Relaxed structures from a DFT study of Rh(EtCp) adsorbed on Rh(211)

They can include metastable forms and reference structures, such as a clean host or a free molecule. Learned potentials proposed many of the starting structures, and made any amorphous part.

A slab (C7H9Rh73), relaxed in rev-vdW-DF2 with the first 36 atoms held:
89
Lattice="10.4379 0 0 -2.0876 10.227 0 0 0 25" pbc="T T F"
Rh 9.394 0.852 6
Rh 7.307 2.557 6
Rh 5.219 4.261 6
Rh 3.131 5.966 6
Rh 1.044 7.67 6
Rh -1.044 9.375 6
Rh 3.479 0 6.778
Rh 1.392 1.704 6.778
Rh -0.696 3.409 6.778
Rh 7.654 5.114 6.778
Rh 5.567 6.818 6.778
Rh 3.479 8.523 6.778
Rh 5.915 0.852 7.556
Rh 3.827 2.557 7.556
Rh 1.74 4.261 7.556
Rh -0.348 5.966 7.556
Rh 8.002 7.67 7.556
Rh 5.915 9.375 7.556
Rh 0 0 8.334
Rh 8.35 1.704 8.334
Rh 6.263 3.409 8.334
Rh 4.175 5.114 8.334
Rh 2.088 6.818 8.334
Rh 0 8.523 8.334
Rh 2.436 0.852 9.112
Rh 0.348 2.557 9.112
Rh 8.698 4.261 9.112
Rh 6.611 5.966 9.112
Rh 4.523 7.67 9.112
Rh 2.436 9.375 9.112
Rh 6.959 0 9.89
Rh 4.871 1.704 9.89
Rh 2.783 3.409 9.89
Rh 0.696 5.114 9.89
Rh -1.392 6.818 9.89
Rh 6.959 8.523 9.89
Rh 9.386 0.837 10.653
Rh 7.297 2.537 10.654
Rh 5.206 4.244 10.651
Rh 3.114 5.952 10.653
Rh 1.03 7.66 10.653
Rh -1.049 9.368 10.652
Rh 1.381 1.685 11.401
Rh 9.728 3.385 11.406
Rh 7.645 5.097 11.393
Rh 5.553 6.807 11.392
Rh 3.459 8.505 11.405
Rh 1.374 10.212 11.4
Rh 5.896 0.864 12.205
Rh 3.826 2.554 12.199
Rh 1.753 4.247 12.204
Rh -0.344 5.96 12.183
Rh 7.999 7.666 12.178
Rh 5.909 9.38 12.182
Rh 10.435 0.001 13.041
Rh 8.339 1.701 13.03
Rh 6.295 3.399 12.991
Rh 4.162 5.145 12.992
Rh 2.087 6.807 13.027
Rh 0.001 8.519 13.042
Rh 2.414 0.825 13.677
Rh 0.337 2.553 13.688
Rh 8.695 4.254 13.712
Rh 6.602 5.955 13.737
Rh 4.517 7.668 13.71
Rh 2.434 9.364 13.69
Rh 0.646 5.084 14.421
Rh 9.007 6.775 14.415
Rh 6.922 8.478 14.414
Rh 4.849 10.174 14.422
Rh 4.852 1.649 14.568
Rh 2.739 3.396 14.554
Rh 5.211 4.244 15.131
H 2.964 6.371 16.145
C 3.706 1.333 16.416
C 2.59 2.301 16.422
H 3.554 0.263 16.561
H 1.555 1.994 16.59
C 4.903 2.044 16.759
C 3.109 3.596 16.784
C 4.565 3.459 16.957
H 1.276 4.681 16.997
H 5.814 1.588 17.145
C 2.897 6.112 17.215
C 2.307 4.713 17.4
H 3.908 6.188 17.643
H 5.12 4.085 17.668
H 2.266 6.866 17.708
H 2.214 4.495 18.483

A slab (C7H9Rh73), relaxed in rev-vdW-DF2 with the first 36 atoms held:
89
Lattice="10.4379 0 0 -2.0876 10.227 0 0 0 25" pbc="T T F"
Rh 9.394 0.852 6
Rh 7.307 2.557 6
Rh 5.219 4.261 6
Rh 3.131 5.966 6
Rh 1.044 7.67 6
Rh -1.044 9.375 6
Rh 3.479 0 6.778
Rh 1.392 1.704 6.778
Rh -0.696 3.409 6.778
Rh 7.654 5.114 6.778
Rh 5.567 6.818 6.778
Rh 3.479 8.523 6.778
Rh 5.915 0.852 7.556
Rh 3.827 2.557 7.556
Rh 1.74 4.261 7.556
Rh -0.348 5.966 7.556
Rh 8.002 7.67 7.556
Rh 5.915 9.375 7.556
Rh 0 0 8.334
Rh 8.35 1.704 8.334
Rh 6.263 3.409 8.334
Rh 4.175 5.114 8.334
Rh 2.088 6.818 8.334
Rh 0 8.523 8.334
Rh 2.436 0.852 9.112
Rh 0.348 2.557 9.112
Rh 8.698 4.261 9.112
Rh 6.611 5.966 9.112
Rh 4.523 7.67 9.112
Rh 2.436 9.375 9.112
Rh 6.959 0 9.89
Rh 4.871 1.704 9.89
Rh 2.783 3.409 9.89
Rh 0.696 5.114 9.89
Rh -1.392 6.818 9.89
Rh 6.959 8.523 9.89
Rh 3.127 5.944 10.648
Rh -1.063 9.365 10.641
Rh 9.379 0.843 10.655
Rh 7.301 2.549 10.654
Rh 5.212 4.245 10.655
Rh 1.033 7.653 10.654
Rh 1.372 1.686 11.406
Rh 9.726 3.394 11.402
Rh 7.644 5.092 11.405
Rh 5.556 6.794 11.409
Rh 3.469 8.503 11.399
Rh 1.375 10.208 11.401
Rh 5.91 0.844 12.181
Rh 3.823 2.559 12.184
Rh 1.724 4.269 12.2
Rh -0.349 5.961 12.197
Rh 8.01 7.661 12.188
Rh 5.917 9.371 12.184
Rh 8.351 1.707 13.046
Rh 6.264 3.412 13.044
Rh 4.17 5.113 13.031
Rh 2.11 6.803 12.982
Rh -0.028 8.547 12.981
Rh 8.346 10.219 13.029
Rh 2.428 0.843 13.711
Rh 0.347 2.547 13.693
Rh 8.686 4.249 13.689
Rh 6.618 5.967 13.699
Rh 4.524 7.66 13.715
Rh 2.42 9.353 13.747
Rh 4.835 1.653 14.415
Rh 2.768 3.352 14.416
Rh 6.923 8.491 14.421
Rh 4.836 10.179 14.417
Rh 9.044 6.823 14.521
Rh 0.708 5.067 14.568
Rh 1.061 7.644 15.18
H 9.479 4.004 16.528
C -0.436 4.958 16.462
C -1.121 6.257 16.575
C 0.96 5.15 16.729
H 8.286 6.32 16.941
H 1.649 4.362 17.041
C -0.095 7.222 16.994
C 1.18 6.564 17.079
H 2.556 9.062 17.087
H 3.298 6.647 17.266
H -0.339 8.189 17.436
C 2.414 7.012 17.819
C 2.527 8.518 18.046
H 3.45 8.757 18.594
H 1.679 8.905 18.631
H 2.431 6.486 18.794

A slab (C7H9Rh73), relaxed in rev-vdW-DF2 with the first 36 atoms held:
89
Lattice="10.4379 0 0 -2.0876 10.227 0 0 0 25" pbc="T T F"
Rh 9.394 0.852 6
Rh 7.307 2.557 6
Rh 5.219 4.261 6
Rh 3.131 5.966 6
Rh 1.044 7.67 6
Rh -1.044 9.375 6
Rh 3.479 0 6.778
Rh 1.392 1.704 6.778
Rh -0.696 3.409 6.778
Rh 7.654 5.114 6.778
Rh 5.567 6.818 6.778
Rh 3.479 8.523 6.778
Rh 5.915 0.852 7.556
Rh 3.827 2.557 7.556
Rh 1.74 4.261 7.556
Rh -0.348 5.966 7.556
Rh 8.002 7.67 7.556
Rh 5.915 9.375 7.556
Rh 0 0 8.334
Rh 8.35 1.704 8.334
Rh 6.263 3.409 8.334
Rh 4.175 5.114 8.334
Rh 2.088 6.818 8.334
Rh 0 8.523 8.334
Rh 2.436 0.852 9.112
Rh 0.348 2.557 9.112
Rh 8.698 4.261 9.112
Rh 6.611 5.966 9.112
Rh 4.523 7.67 9.112
Rh 2.436 9.375 9.112
Rh 6.959 0 9.89
Rh 4.871 1.704 9.89
Rh 2.783 3.409 9.89
Rh 0.696 5.114 9.89
Rh -1.392 6.818 9.89
Rh 6.959 8.523 9.89
Rh 9.386 0.837 10.653
Rh 7.296 2.537 10.654
Rh 5.205 4.244 10.652
Rh 3.114 5.952 10.653
Rh 1.031 7.659 10.652
Rh -1.048 9.368 10.651
Rh 1.381 1.685 11.399
Rh 9.728 3.385 11.405
Rh 7.645 5.098 11.393
Rh 5.554 6.806 11.393
Rh 3.459 8.505 11.405
Rh 1.375 10.212 11.399
Rh 5.897 0.863 12.205
Rh 3.824 2.556 12.204
Rh 1.755 4.247 12.205
Rh -0.343 5.96 12.182
Rh 7.999 7.667 12.178
Rh 5.909 9.379 12.182
Rh 10.434 -0.001 13.037
Rh 8.338 1.701 13.03
Rh 6.294 3.401 12.993
Rh 4.161 5.146 12.988
Rh 2.087 6.807 13.029
Rh 0.001 8.518 13.042
Rh 2.416 0.824 13.672
Rh 0.335 2.557 13.685
Rh 8.696 4.256 13.712
Rh 6.6 5.954 13.738
Rh 4.516 7.668 13.712
Rh 2.436 9.362 13.69
Rh 0.649 5.086 14.421
Rh 9.009 6.775 14.415
Rh 6.923 8.478 14.414
Rh 4.852 10.174 14.421
Rh 4.858 1.651 14.566
Rh 2.726 3.377 14.577
Rh 5.194 4.246 15.127
H 0.959 0.846 16.162
C 3.765 1.315 16.423
C 2.587 2.22 16.446
H 3.663 0.241 16.587
H 0.461 2.481 16.61
C 1.217 1.703 16.811
C 4.932 2.078 16.761
C 3.081 3.535 16.764
C 4.536 3.477 16.952
H 5.866 1.662 17.14
H 2.463 4.345 17.157
H 5.059 4.141 17.653
C 1.148 1.272 18.285
H 1.874 0.473 18.499
H 0.146 0.891 18.525
H 1.366 2.118 18.954

A slab (C7H9Rh73), relaxed in rev-vdW-DF2 with the first 36 atoms held:
89
Lattice="10.4379 0 0 -2.0876 10.227 0 0 0 25" pbc="T T F"
Rh 9.394 0.852 6
Rh 7.307 2.557 6
Rh 5.219 4.261 6
Rh 3.131 5.966 6
Rh 1.044 7.67 6
Rh -1.044 9.375 6
Rh 3.479 0 6.778
Rh 1.392 1.704 6.778
Rh -0.696 3.409 6.778
Rh 7.654 5.114 6.778
Rh 5.567 6.818 6.778
Rh 3.479 8.523 6.778
Rh 5.915 0.852 7.556
Rh 3.827 2.557 7.556
Rh 1.74 4.261 7.556
Rh -0.348 5.966 7.556
Rh 8.002 7.67 7.556
Rh 5.915 9.375 7.556
Rh 0 0 8.334
Rh 8.35 1.704 8.334
Rh 6.263 3.409 8.334
Rh 4.175 5.114 8.334
Rh 2.088 6.818 8.334
Rh 0 8.523 8.334
Rh 2.436 0.852 9.112
Rh 0.348 2.557 9.112
Rh 8.698 4.261 9.112
Rh 6.611 5.966 9.112
Rh 4.523 7.67 9.112
Rh 2.436 9.375 9.112
Rh 6.959 0 9.89
Rh 4.871 1.704 9.89
Rh 2.783 3.409 9.89
Rh 0.696 5.114 9.89
Rh -1.392 6.818 9.89
Rh 6.959 8.523 9.89
Rh 7.302 2.538 10.641
Rh 3.115 5.957 10.643
Rh 9.386 0.835 10.654
Rh 5.206 4.246 10.659
Rh 1.031 7.658 10.655
Rh -1.051 9.365 10.654
Rh 1.371 1.681 11.398
Rh 9.726 3.385 11.397
Rh 7.63 5.083 11.406
Rh 5.543 6.788 11.405
Rh 3.458 8.502 11.398
Rh 1.373 10.202 11.399
Rh 5.909 0.861 12.182
Rh 3.822 2.551 12.166
Rh 1.749 4.258 12.18
Rh -0.348 5.964 12.173
Rh 7.994 7.659 12.18
Rh 5.91 9.373 12.177
Rh 0 0 13.045
Rh 8.342 1.702 13.02
Rh 2.089 6.808 13.031
Rh 0.001 8.523 13.042
Rh 6.282 3.408 13.054
Rh 4.171 5.131 13.056
Rh 2.429 0.847 13.696
Rh 0.336 2.546 13.696
Rh 8.717 4.249 13.708
Rh 6.608 5.955 13.731
Rh 4.507 7.683 13.706
Rh 2.429 9.361 13.698
Rh 4.83 1.67 14.421
Rh 2.749 3.369 14.423
Rh 0.666 5.067 14.416
Rh 9.025 6.784 14.41
Rh 6.927 8.488 14.41
Rh 4.837 10.189 14.423
Rh 5.169 4.203 15.288
H 7.432 1.466 16.247
H 8.456 3.793 16.195
H 6.942 6.18 16.669
C 6.214 5.392 16.856
H 4.258 6.512 16.867
C 4.796 5.575 16.986
H 9.007 1.546 17.068
C 7.966 1.895 17.123
C 7.905 3.417 17.085
C 6.527 4.002 17.07
C 5.283 3.332 17.322
C 4.22 4.298 17.276
H 3.164 4.098 17.445
H 5.167 2.271 17.534
H 7.509 1.485 18.036
H 8.447 3.836 17.954

A slab (C7H9Rh73), relaxed in rev-vdW-DF2 with the first 36 atoms held:
89
Lattice="10.4379 0 0 -2.0876 10.227 0 0 0 25" pbc="T T F"
Rh 9.394 0.852 6
Rh 7.307 2.557 6
Rh 5.219 4.261 6
Rh 3.131 5.966 6
Rh 1.044 7.67 6
Rh -1.044 9.375 6
Rh 3.479 0 6.778
Rh 1.392 1.704 6.778
Rh -0.696 3.409 6.778
Rh 7.654 5.114 6.778
Rh 5.567 6.818 6.778
Rh 3.479 8.523 6.778
Rh 5.915 0.852 7.556
Rh 3.827 2.557 7.556
Rh 1.74 4.261 7.556
Rh -0.348 5.966 7.556
Rh 8.002 7.67 7.556
Rh 5.915 9.375 7.556
Rh 0 0 8.334
Rh 8.35 1.704 8.334
Rh 6.263 3.409 8.334
Rh 4.175 5.114 8.334
Rh 2.088 6.818 8.334
Rh 0 8.523 8.334
Rh 2.436 0.852 9.112
Rh 0.348 2.557 9.112
Rh 8.698 4.261 9.112
Rh 6.611 5.966 9.112
Rh 4.523 7.67 9.112
Rh 2.436 9.375 9.112
Rh 6.959 0 9.89
Rh 4.871 1.704 9.89
Rh 2.783 3.409 9.89
Rh 0.696 5.114 9.89
Rh -1.392 6.818 9.89
Rh 6.959 8.523 9.89
Rh 5.214 4.243 10.643
Rh 1.026 7.662 10.641
Rh 9.386 0.843 10.654
Rh 7.297 2.541 10.655
Rh 3.119 5.95 10.659
Rh -1.059 9.363 10.654
Rh 1.373 1.679 11.398
Rh 9.721 3.386 11.399
Rh 7.639 5.089 11.398
Rh 5.542 6.788 11.405
Rh 3.454 8.492 11.406
Rh 1.371 10.206 11.397
Rh 5.913 0.851 12.173
Rh 3.822 2.565 12.179
Rh 1.735 4.255 12.166
Rh -0.338 5.962 12.182
Rh 8.002 7.665 12.177
Rh 5.906 9.364 12.18
Rh 0 0 13.045
Rh 8.351 1.705 13.042
Rh 6.253 3.408 13.031
Rh 0 8.513 13.02
Rh 4.193 5.112 13.055
Rh 2.082 6.836 13.054
Rh 2.427 0.838 13.696
Rh 0.344 2.549 13.696
Rh 8.686 4.252 13.698
Rh 6.626 5.952 13.706
Rh 4.513 7.665 13.732
Rh 2.42 9.39 13.708
Rh 4.831 1.666 14.416
Rh 2.751 3.366 14.422
Rh 0.67 5.067 14.421
Rh 9.016 6.777 14.423
Rh 6.931 8.485 14.41
Rh 4.842 10.199 14.41
Rh 3.085 5.902 15.288
H 2.024 9.037 16.197
H -0.053 7.574 16.267
H 4.674 8.026 16.674
H 5.528 5.459 16.866
C 4.045 7.156 16.86
C 4.502 5.802 16.986
C 2.619 7.19 17.072
C 0.27 8.181 17.141
C 1.773 8.424 17.09
H -0.279 9.132 17.093
C 3.365 4.985 17.275
C 2.207 5.837 17.321
H 3.376 3.91 17.441
H 1.191 5.512 17.531
H 2.083 9.04 17.956
H -0.033 7.649 18.055
